Relaxed surfaces of CsO8Ba8 (Cmmm)

Miller indices refer to the conventional cell with roughly a = 5.5 Å, b = 30.1 Å, c = 5.5 Å. A slab's termination, or an adsorbate's site, needn't be the most stable one. Unless it was free, the lattice is the bulk crystal's, which may come from another functional.

A (010) slab (16 Ba, 2 Cs and 16 O atoms), relaxed in r2SCAN+rVV10:
34
Lattice="5.4426 0 0 0 10.8806 0 0 0 31.3553" pbc="T T F"
Cs 0 0 8.337
O 0 0 11.413
Ba 2.721 0 11.52
Ba 0 2.776 11.498
Ba 2.721 5.44 11.508
Ba 0 8.105 11.498
O 0 5.44 11.747
O 2.721 2.737 11.757
O 2.721 8.143 11.757
O 2.721 0 14.13
O 0 2.697 14.1
O 0 8.184 14.1
Ba 0 0 14.212
O 2.721 5.44 14.229
Ba 2.721 2.734 14.295
Ba 0 5.44 14.311
Ba 2.721 8.147 14.295
Ba 2.721 0 17.044
O 0 0 17.126
Ba 0 2.706 17.06
Ba 2.721 5.44 17.143
Ba 0 8.174 17.06
O 0 5.44 17.225
O 2.721 2.743 17.256
O 2.721 8.137 17.256
O 2.721 0 19.608
O 0 2.703 19.598
O 0 8.178 19.598
Ba 0 0 19.847
Ba 0 5.44 19.835
Ba 2.721 2.664 19.857
O 2.721 5.44 19.942
Ba 2.721 8.216 19.857
Cs 2.721 5.44 23.018

A (110) slab (24 Ba, 3 Cs and 24 O atoms), relaxed in r2SCAN+rVV10:
51
Lattice="5.4403 0 0 0 15.2205 0 0 0 31.251" pbc="T T F"
Ba 0 4.212 8.152
O 2.72 4.348 8.357
Ba 2.72 6.805 8.654
O 0 6.69 8.793
Ba 0 9.479 9.246
O 2.72 9.56 9.452
Cs 0 14.858 9.475
O 0 12.02 10.015
Ba 2.72 11.989 9.996
O 0 3.634 10.643
Ba 2.72 3.441 10.707
O 2.72 6.092 11.231
Ba 0 6.177 11.351
O 0 9.006 11.84
Ba 2.72 8.797 11.968
O 2.72 11.332 12.439
Ba 0 11.55 12.55
Ba 0 2.858 13.335
O 2.72 3.137 13.495
O 0 5.476 14.035
Ba 2.72 5.592 13.982
Ba 0 8.34 14.637
O 2.72 8.465 14.688
Ba 2.72 11 15.25
O 0 10.96 15.272
Cs 0 14.247 15.625
O 0 2.314 15.979
Ba 2.72 2.275 16.001
O 2.72 4.81 16.563
Ba 0 4.935 16.614
O 0 7.799 17.216
Ba 2.72 7.682 17.269
O 2.72 10.137 17.756
Ba 0 10.416 17.916
Ba 0 1.725 18.701
O 2.72 1.942 18.812
Ba 2.72 4.478 19.283
O 0 4.268 19.411
Ba 0 7.097 19.9
O 2.72 7.182 20.02
Ba 2.72 9.834 20.544
O 0 9.64 20.608
O 0 1.254 21.236
Ba 2.72 1.286 21.255
O 2.72 3.715 21.799
Cs 0 13.637 21.776
Ba 0 3.796 22.005
O 0 6.584 22.458
Ba 2.72 6.469 22.597
O 2.72 8.927 22.894
Ba 0 9.062 23.099

A (021) slab (24 Ba, 3 Cs and 24 O atoms), relaxed in r2SCAN+rVV10 with the first 25 atoms held:
51
Lattice="5.4426 0 0 -2.7213 15.9328 0 0 0 32.0083" pbc="T T F"
Ba 0 3.835 12.664
O 2.721 3.791 12.679
Ba 2.721 10.04 13.303
O 0 9.759 13.405
O 0 1.284 13.59
Ba 2.721 1.28 13.592
O 2.721 7.594 14.192
Ba 0 7.393 14.265
Cs 2.721 14.075 14.731
Ba 2.721 4.825 15.198
O 0 4.624 15.271
Ba 0 10.938 15.871
O 2.721 10.933 15.873
O 2.721 2.458 16.058
Ba 0 2.178 16.16
O 0 8.427 16.784
Ba 2.721 8.383 16.799
O 2.721 5.649 17.793
Ba 0 5.692 17.777
Ba 2.721 11.898 18.417
O 0 11.617 18.519
O 0 3.142 18.703
Ba 2.721 3.138 18.705
O 2.721 9.452 19.305
Ba 0 9.25 19.378
Ba 2.721 7.959 8.227
O 0 7.843 8.508
Ba 0 5.443 9.117
O 2.721 5.687 9.231
Cs 2.721 11.842 9.424
Ba 2.721 2.916 10.03
O 0 2.827 10.253
O 2.721 9.089 10.563
Ba 0 8.989 10.755
Ba 0 0.445 11.061
O 2.721 0.76 11.134
O 0 6.455 11.607
Ba 2.721 6.438 11.716
Ba 2.721 6.726 20.284
O 0 6.597 20.405
Cs 2.721 15.678 20.531
Ba 0 12.681 20.893
O 2.721 12.679 20.863
Ba 0 4.094 21.302
O 2.721 4.353 21.296
O 0 10.36 21.766
Ba 2.721 10.274 21.946
O 2.721 7.594 22.765
Ba 0 7.684 22.894
O 0 5.311 23.529
Ba 2.721 5.173 23.696

A (021) slab (32 Ba, 4 Cs and 32 O atoms), relaxed in r2SCAN+rVV10 with the first 25 atoms held:
68
Lattice="5.4426 0 0 -2.7213 15.9328 0 0 0 37.1216" pbc="T T F"
Ba 2.721 4.825 15.198
O 0 4.624 15.271
Ba 0 10.938 15.871
O 2.721 10.933 15.873
O 2.721 2.458 16.058
Ba 0 2.178 16.16
O 0 8.427 16.784
Ba 2.721 8.383 16.799
O 2.721 5.649 17.793
Ba 0 5.692 17.777
Ba 2.721 11.898 18.417
O 0 11.617 18.519
O 0 3.142 18.703
Ba 2.721 3.138 18.705
O 2.721 9.452 19.305
Ba 0 9.25 19.378
Cs 0 0 19.845
Ba 2.721 6.682 20.311
O 0 6.481 20.384
Ba 0 12.795 20.985
O 2.721 12.791 20.986
O 2.721 4.316 21.171
Ba 0 4.035 21.273
Ba 2.721 10.241 21.913
O 0 10.284 21.897
Ba 2.721 8.003 8.225
O 0 7.892 8.528
Ba 0 5.478 9.106
O 2.721 5.725 9.205
Cs 2.721 11.858 9.408
Ba 2.721 2.958 10.002
O 0 2.872 10.235
O 2.721 9.129 10.557
Ba 0 9.009 10.775
Ba 0 0.463 10.991
O 2.721 0.799 11.135
O 0 6.449 11.612
Ba 2.721 6.465 11.699
Ba 0 3.842 12.643
O 2.721 3.883 12.564
Ba 2.721 10.03 13.32
O 0 1.165 13.494
O 0 9.74 13.466
Ba 2.721 1.29 13.576
O 2.721 7.616 14.199
Ba 0 7.378 14.277
Cs 2.721 14.128 14.567
O 2.721 7.527 22.866
Ba 0 7.558 22.88
Ba 2.721 13.738 23.537
O 0 5.147 23.729
O 0 13.498 23.662
Ba 2.721 4.956 23.803
Ba 0 11.042 24.495
O 2.721 11.301 24.548
Ba 2.721 8.543 25.401
O 0 8.451 25.545
Cs 0 1.441 26.037
Ba 0 14.46 26.025
O 2.721 14.511 26.012
Ba 0 5.928 26.386
O 2.721 6.15 26.372
O 0 12.136 26.889
Ba 2.721 12.071 27.083
O 2.721 9.369 27.896
Ba 0 9.49 28.03
O 0 7.092 28.626
Ba 2.721 6.959 28.797

A (023) slab (48 Ba, 6 Cs and 48 O atoms), relaxed in r2SCAN+rVV10 with the first 41 atoms held:
102
Lattice="5.4426 0 0 -2.7213 45.254 0 0 0 27.6845" pbc="T T F"
Cs 2.721 15.521 11.791
O 0 36.579 11.981
Ba 2.721 36.791 11.955
Ba 0 12.207 12.192
O 2.721 12.202 12.192
Ba 0 33.995 12.293
O 2.721 34.292 12.257
Ba 2.721 9.508 12.519
O 0 9.555 12.513
O 2.721 6.62 12.868
Ba 0 6.666 12.863
O 2.721 27.137 13.124
Ba 0 27.433 13.088
O 0 3.973 13.189
Ba 2.721 3.968 13.19
Ba 2.721 24.637 13.427
O 0 24.85 13.401
Cs 0 0.654 13.591
O 2.721 21.712 13.781
Ba 0 21.925 13.755
Ba 0 42.594 13.992
O 2.721 42.589 13.993
Ba 2.721 19.129 14.094
O 0 19.425 14.058
O 0 39.942 14.313
Ba 2.721 39.896 14.319
O 2.721 37.008 14.669
Ba 0 37.054 14.663
O 0 12.27 14.924
Ba 2.721 12.567 14.888
O 0 34.36 14.989
Ba 2.721 34.355 14.99
Ba 0 9.771 15.227
O 2.721 9.983 15.201
Cs 0 31.041 15.391
O 0 6.846 15.581
Ba 2.721 7.058 15.555
O 0 27.723 15.793
Ba 2.721 27.727 15.792
Ba 0 4.262 15.894
O 2.721 4.559 15.858
Cs 2.721 44.053 7.025
Ba 0 41.637 8.671
O 2.721 41.718 8.666
Ba 2.721 39.09 8.853
O 0 39.114 9.03
Ba 0 36.35 9.202
Cs 0 30.719 9.263
O 2.721 36.301 9.368
Ba 2.721 11.785 9.549
O 0 11.567 9.747
O 0 33.787 9.729
Ba 2.721 33.789 9.724
Ba 0 9.106 9.811
O 2.721 9.337 9.921
Ba 2.721 6.406 10.132
O 0 6.247 10.29
Ba 0 3.745 10.511
Ba 2.721 26.985 10.535
O 0 26.831 10.593
O 2.721 4.034 10.674
Ba 0 24.343 10.697
O 2.721 24.414 10.846
Ba 2.721 21.54 11.056
O 0 41.917 11.144
O 0 21.439 11.196
Ba 2.721 42.228 11.219
O 2.721 39.618 11.424
Ba 0 18.94 11.501
O 2.721 18.997 11.587
Ba 0 39.41 11.655
Ba 0 24.984 16.111
O 2.721 25.057 16.242
Ba 2.721 22.224 16.473
O 0 42.536 16.48
O 0 22.229 16.575
Ba 2.721 42.837 16.634
Ba 0 19.493 16.836
O 2.721 40.331 16.84
O 2.721 19.585 16.992
Ba 0 40.151 17.039
O 0 37.252 17.256
O 2.721 35.016 17.435
Ba 2.721 37.45 17.378
Ba 0 12.746 17.474
O 2.721 12.752 17.463
Ba 0 34.77 17.623
O 0 10.281 17.801
Ba 2.721 10.16 17.943
Cs 2.721 15.766 17.865
O 2.721 7.308 18.166
Ba 0 7.387 18.275
O 2.721 27.741 18.306
O 0 4.935 18.358
Ba 0 27.95 18.444
Ba 2.721 4.75 18.45
O 0 25.493 18.685
Ba 2.721 25.31 18.869
O 2.721 22.453 19.079
Ba 0 22.621 19.2
O 0 20.146 19.267
Ba 2.721 19.978 19.493

A (010) slab (8 Ba, 1 Cs and 8 O atoms), relaxed in r2SCAN+rVV10 with the first 6 atoms held:
17
Lattice="5.4403 0 0 0 5.4426 0 0 0 28.0502" pbc="T T F"
O 0 0 11.533
O 2.72 2.721 11.794
O 2.72 0 14.097
Ba 0 0 14.246
O 0 2.721 14.2
Ba 2.72 2.721 14.311
Cs 0 0 8.17
Ba 2.72 0 11.503
Ba 0 2.721 11.536
Ba 2.72 0 17.081
Ba 0 2.721 17.088
O 0 0 17.168
O 2.72 2.721 17.271
O 2.72 0 19.645
O 0 2.721 19.672
Ba 0 0 19.833
Ba 2.72 2.721 19.865

A (043) slab (48 Ba, 6 Cs and 48 O atoms), relaxed in r2SCAN+rVV10 with the first 47 atoms held:
102
Lattice="5.4426 0 0 -2.7213 46.2246 0 0 0 29.7973" pbc="T T F"
Ba 0 41.7 12.604
O 2.721 41.695 12.605
Ba 0 17.799 12.795
O 2.721 17.803 12.794
Ba 2.721 5.309 13.021
O 0 5.101 13.071
O 0 39.103 13.233
Ba 2.721 39.058 13.244
O 2.721 26.247 13.548
Ba 0 26.537 13.477
O 2.721 2.862 13.614
Cs 2.721 14.554 13.581
Ba 0 2.572 13.684
O 2.721 36.23 13.929
Ba 0 36.276 13.918
Ba 2.721 23.8 14.14
O 0 24.008 14.09
Ba 0 11.31 14.366
O 2.721 11.306 14.368
O 0 33.638 14.556
Ba 2.721 33.634 14.557
O 2.721 20.936 14.834
Ba 0 21.144 14.784
O 0 8.714 14.995
Ba 2.721 8.668 15.006
Ba 2.721 42.372 15.24
Cs 0 30.39 15.343
O 0 42.082 15.31
Ba 2.721 18.407 15.446
O 0 18.697 15.376
O 2.721 5.841 15.691
Ba 0 5.886 15.68
Ba 0 39.635 15.903
O 2.721 39.843 15.852
O 0 27.141 16.13
Ba 2.721 27.145 16.129
O 0 3.249 16.319
Ba 2.721 3.244 16.32
Ba 2.721 36.979 16.546
O 0 36.771 16.596
Ba 0 24.503 16.769
O 2.721 24.549 16.758
Ba 2.721 11.983 17.002
Cs 0 0 17.106
O 0 11.692 17.073
O 2.721 34.532 17.139
Ba 0 34.242 17.209
Ba 0 25.031 8.184
O 2.721 24.88 8.465
Ba 2.721 22.429 8.817
O 0 22.663 8.924
Ba 0 19.822 9.436
O 2.721 19.681 9.653
Cs 0 28.762 9.8
Ba 2.721 40.924 9.995
Ba 2.721 17.251 10.191
O 0 17.512 10.306
O 0 40.775 10.25
O 0 25.918 10.62
Ba 0 38.325 10.614
O 2.721 38.571 10.673
Ba 2.721 25.779 10.814
Ba 2.721 35.693 11.226
O 2.721 23.17 11.389
O 0 35.575 11.408
Ba 0 23.146 11.482
Cs 2.721 44.632 11.703
Ba 2.721 10.584 11.8
Ba 0 33.111 11.941
O 0 10.36 12.015
O 0 20.47 11.992
O 2.721 33.414 12.051
Ba 2.721 20.456 12.169
Ba 0 7.93 12.349
O 2.721 8.182 12.501
O 0 21.702 17.293
Ba 2.721 21.783 17.489
Ba 0 9.211 17.663
O 2.721 42.802 17.738
O 2.721 9.47 17.804
O 2.721 19.311 17.837
Ba 0 42.881 17.8
Ba 0 19.158 17.929
Ba 2.721 6.647 18.309
O 0 6.491 18.398
O 0 40.45 18.396
Ba 2.721 40.354 18.547
Ba 0 3.93 19.039
O 2.721 4.17 19.035
O 2.721 37.509 19.112
Ba 0 37.628 19.205
Ba 0 12.47 19.525
O 2.721 12.539 19.518
O 0 35.196 19.571
Cs 2.721 15.491 19.71
Ba 2.721 35.033 19.7
O 0 10.063 20.163
Ba 2.721 9.999 20.357
O 2.721 7.203 20.872
Ba 0 7.322 21.005
O 0 4.877 21.37
Ba 2.721 4.727 21.528

A (023) slab (48 Ba, 6 Cs and 48 O atoms), relaxed in r2SCAN+rVV10 with the first 38 atoms held:
102
Lattice="5.4426 0 0 -2.7213 45.254 0 0 0 26.8375" pbc="T T F"
Ba 0 24.375 11.446
O 2.721 24.421 11.441
O 0 21.487 11.796
Ba 2.721 21.533 11.791
Ba 2.721 42.3 12.016
Ba 0 18.835 12.117
O 2.721 18.839 12.117
O 0 42.003 12.052
O 2.721 39.716 12.329
Ba 0 39.504 12.354
Cs 2.721 15.521 12.519
O 0 36.579 12.709
Ba 2.721 36.791 12.683
Ba 0 12.207 12.92
O 2.721 12.202 12.92
Ba 0 33.995 13.021
O 2.721 34.292 12.986
Ba 2.721 9.508 13.247
O 0 9.555 13.241
O 2.721 6.62 13.596
Ba 0 6.666 13.591
Ba 0 27.433 13.816
O 0 3.973 13.917
Ba 2.721 3.968 13.918
O 2.721 27.137 13.852
O 0 24.85 14.129
Ba 2.721 24.637 14.155
Cs 0 0.654 14.319
O 2.721 21.712 14.509
Ba 0 21.925 14.483
Ba 0 42.594 14.72
O 2.721 42.589 14.721
Ba 2.721 19.129 14.822
O 0 19.425 14.786
O 0 39.942 15.041
Ba 2.721 39.896 15.047
O 2.721 37.008 15.397
Ba 0 37.054 15.391
Ba 0 5.473 8.031
O 2.721 5.339 8.295
Ba 0 26.618 8.439
Cs 2.721 45.177 8.357
O 0 3.112 8.733
O 2.721 26.427 8.668
Ba 2.721 2.989 8.819
Ba 2.721 23.979 8.758
O 0 24.126 8.849
Ba 0 21.274 9.06
O 2.721 21.078 9.227
Ba 2.721 18.61 9.452
Ba 0 41.843 9.462
O 2.721 41.758 9.503
O 0 18.862 9.595
Ba 2.721 39.226 9.62
O 0 39.271 9.74
Cs 0 30.846 10.024
Ba 0 36.438 9.97
O 2.721 36.343 10.09
Ba 2.721 11.805 10.274
Ba 2.721 33.858 10.426
O 0 6.168 10.533
O 0 11.559 10.458
O 0 33.835 10.474
Ba 2.721 6.381 10.644
Ba 0 9.122 10.583
O 2.721 9.36 10.727
O 0 26.996 10.943
Ba 2.721 27.122 11.102
O 2.721 3.85 11.212
Ba 0 3.612 11.283
O 0 12.325 15.626
Ba 2.721 12.562 15.555
Ba 2.721 34.307 15.736
O 0 34.433 15.895
O 0 6.815 16.111
Ba 0 9.793 16.194
Ba 2.721 7.052 16.254
O 2.721 10.007 16.304
O 2.721 4.616 16.38
O 0 27.593 16.363
Ba 2.721 27.57 16.411
Ba 0 4.37 16.564
O 2.721 25.086 16.748
Cs 0 30.583 16.813
Ba 0 24.99 16.868
O 0 22.158 17.098
Ba 2.721 22.202 17.218
O 0 42.566 17.243
O 2.721 19.671 17.335
Ba 0 19.585 17.375
Ba 2.721 42.819 17.386
O 2.721 40.35 17.611
Ba 0 40.155 17.778
Ba 0 13.186 18.019
O 0 37.303 17.988
O 2.721 13.063 18.104
Ba 2.721 37.45 18.08
O 2.721 35.001 18.17
Ba 0 34.811 18.399
O 0 10.836 18.543
Cs 2.721 16.251 18.481
Ba 2.721 10.702 18.806
